Relaxed structures: P63/mmc C(0001) on R-3m AgScO2(0001)

7 cells of C(0001) on 4 of AgScO2(0001), with [1-540] along [1-210]; the film is strained by −1.5% and −1.5% in the plane and +0.1% along its normal. The learned potential PET-MAD placed the film on the substrate, for up to three pairs of terminations. DFT then relaxed up to 6 Å on each side of the interface, with the rest of the substrate held and the rest of the film rigid, and the same atoms of each slab alone.

The interface (Ag12C56O24Sc12), relaxed in r2SCAN+rVV10:
104
Lattice="-6.3988 0 0 3.1994 -5.5415 0 0 0 43.2" pbc="T T F"
Ag -3.1 -3.63 6.547
Ag -4.7 -0.859 6.547
O -3.185 -5.528 7.94
O -4.785 -2.757 7.94
O -1.613 -2.772 8.02
O -3.213 -0.001 8.02
Sc 1.581 -4.622 8.953
Sc -0.019 -1.852 8.953
Sc -1.582 -4.601 9.077
Sc -3.182 -1.83 9.077
O -3.227 -3.706 10.042
O 0.024 -3.676 10.032
O -4.827 -0.935 10.042
O -1.576 -0.906 10.032
Ag -3.199 -3.694 12.094
Ag 0 -3.694 12.094
Ag -4.799 -0.924 12.094
Ag -1.6 -0.924 12.094
O -3.199 -3.694 14.161
O 0 -3.694 14.161
O -4.799 -0.924 14.161
O -1.6 -0.924 14.161
Sc -1.6 -2.771 15.189
Sc 1.6 -2.771 15.189
Sc -3.199 0 15.189
Sc 0 0 15.189
O -1.6 -4.618 16.218
O 1.6 -4.618 16.218
O -3.199 -1.847 16.218
O 0 -1.847 16.218
Ag -1.6 -4.618 18.285
Ag 1.6 -4.618 18.285
Ag -3.199 -1.847 18.285
Ag 0 -1.847 18.285
O -1.549 -4.612 20.338
O -3.152 -1.839 20.338
O 1.574 -4.653 20.359
O -0.024 -1.883 20.361
Sc -3.204 -3.72 21.275
Sc -4.804 -0.948 21.289
Sc 0.03 -3.701 21.466
Sc -1.574 -0.929 21.462
O -3.162 -5.538 22.362
O -4.753 -2.767 22.37
O -1.62 -2.81 22.464
O -3.228 -0.038 22.475
Ag -1.761 -4.723 23.905
Ag -3.316 -1.99 23.906
C 2.126 -5.31 26.334
C 0.759 -5.046 26.336
C -1.988 -4.517 26.28
C -3.364 -4.258 26.307
C 0.305 -3.728 26.335
C -1.065 -3.459 26.306
C -3.818 -2.939 26.286
C 1.211 -2.672 26.333
C -1.52 -2.142 26.31
C -2.895 -1.88 26.275
C 0.753 -1.356 26.343
C -0.614 -1.086 26.336
C -3.352 -0.557 26.314
C -4.729 -0.301 26.314
C 0.85 -5.089 29.633
C -0.522 -4.825 29.629
C -3.263 -4.297 29.627
C 1.764 -4.033 29.635
C -0.976 -3.505 29.63
C -2.348 -3.243 29.627
C 1.308 -2.714 29.632
C -0.064 -2.448 29.634
C -2.805 -1.924 29.631
C -4.176 -1.66 29.629
C -0.52 -1.129 29.632
C -1.893 -0.867 29.631
C -4.633 -0.341 29.632
C -6.005 -0.074 29.636
C 2.301 -5.341 32.948
C -0.441 -4.814 32.949
C -1.812 -4.55 32.948
C 1.844 -4.022 32.949
C 0.473 -3.758 32.948
C -2.269 -3.231 32.949
C -3.64 -2.966 32.948
C 0.016 -2.439 32.949
C -1.355 -2.175 32.948
C -4.097 -1.647 32.949
C -5.469 -1.383 32.948
C -1.812 -0.856 32.949
C -3.183 -0.591 32.948
C -5.926 -0.064 32.949
C 2.287 -5.363 36.473
C 0.916 -5.098 36.472
C -1.827 -4.571 36.473
C -3.198 -4.307 36.472
C 0.459 -3.78 36.473
C -0.912 -3.515 36.472
C -3.655 -2.988 36.473
C 1.373 -2.724 36.472
C -1.369 -2.196 36.473
C -2.741 -1.932 36.472
C -5.483 -1.405 36.473
C -0.455 -1.14 36.472
C -3.198 -0.613 36.473
C -4.569 -0.349 36.472

The strained slab of P63/mmc C(0001) alone (C56), relaxed in r2SCAN+rVV10:
56
Lattice="-6.3988 0 0 3.1994 -5.5415 0 0 0 24" pbc="T T F"
C 2.171 -5.444 6.962
C 0.799 -5.18 6.96
C -1.942 -4.653 6.961
C -3.315 -4.389 6.961
C 0.343 -3.861 6.96
C -1.029 -3.597 6.962
C -3.771 -3.07 6.962
C 1.255 -2.806 6.96
C -1.485 -2.279 6.961
C -2.857 -2.014 6.961
C 0.8 -1.487 6.961
C -0.572 -1.222 6.961
C -3.313 -0.695 6.961
C -4.686 -0.431 6.961
C 0.84 -5.171 10.343
C -0.533 -4.905 10.343
C -3.274 -4.378 10.343
C 1.752 -4.115 10.343
C -0.988 -3.586 10.343
C -2.361 -3.323 10.343
C 1.297 -2.796 10.343
C -0.076 -2.53 10.343
C -2.816 -2.003 10.343
C -4.189 -1.74 10.343
C -0.53 -1.211 10.343
C -1.903 -0.948 10.343
C -4.644 -0.421 10.343
C -6.016 -0.155 10.343
C 2.246 -5.437 13.732
C -0.496 -4.909 13.732
C -1.867 -4.645 13.732
C 1.79 -4.118 13.732
C 0.418 -3.853 13.732
C -2.324 -3.326 13.732
C -3.695 -3.062 13.732
C -0.039 -2.534 13.732
C -1.41 -2.27 13.732
C -4.152 -1.743 13.732
C -5.524 -1.478 13.732
C -1.867 -0.951 13.732
C -3.238 -0.687 13.732
C -5.98 -0.16 13.732
C 2.232 -5.458 17.257
C 0.861 -5.194 17.256
C -1.881 -4.667 17.257
C -3.253 -4.402 17.256
C 0.404 -3.875 17.257
C -0.967 -3.611 17.256
C -3.71 -3.083 17.257
C 1.318 -2.819 17.256
C -1.424 -2.292 17.257
C -2.796 -2.027 17.256
C 0.861 -1.5 17.257
C -0.51 -1.236 17.256
C -3.253 -0.708 17.257
C -4.624 -0.444 17.256
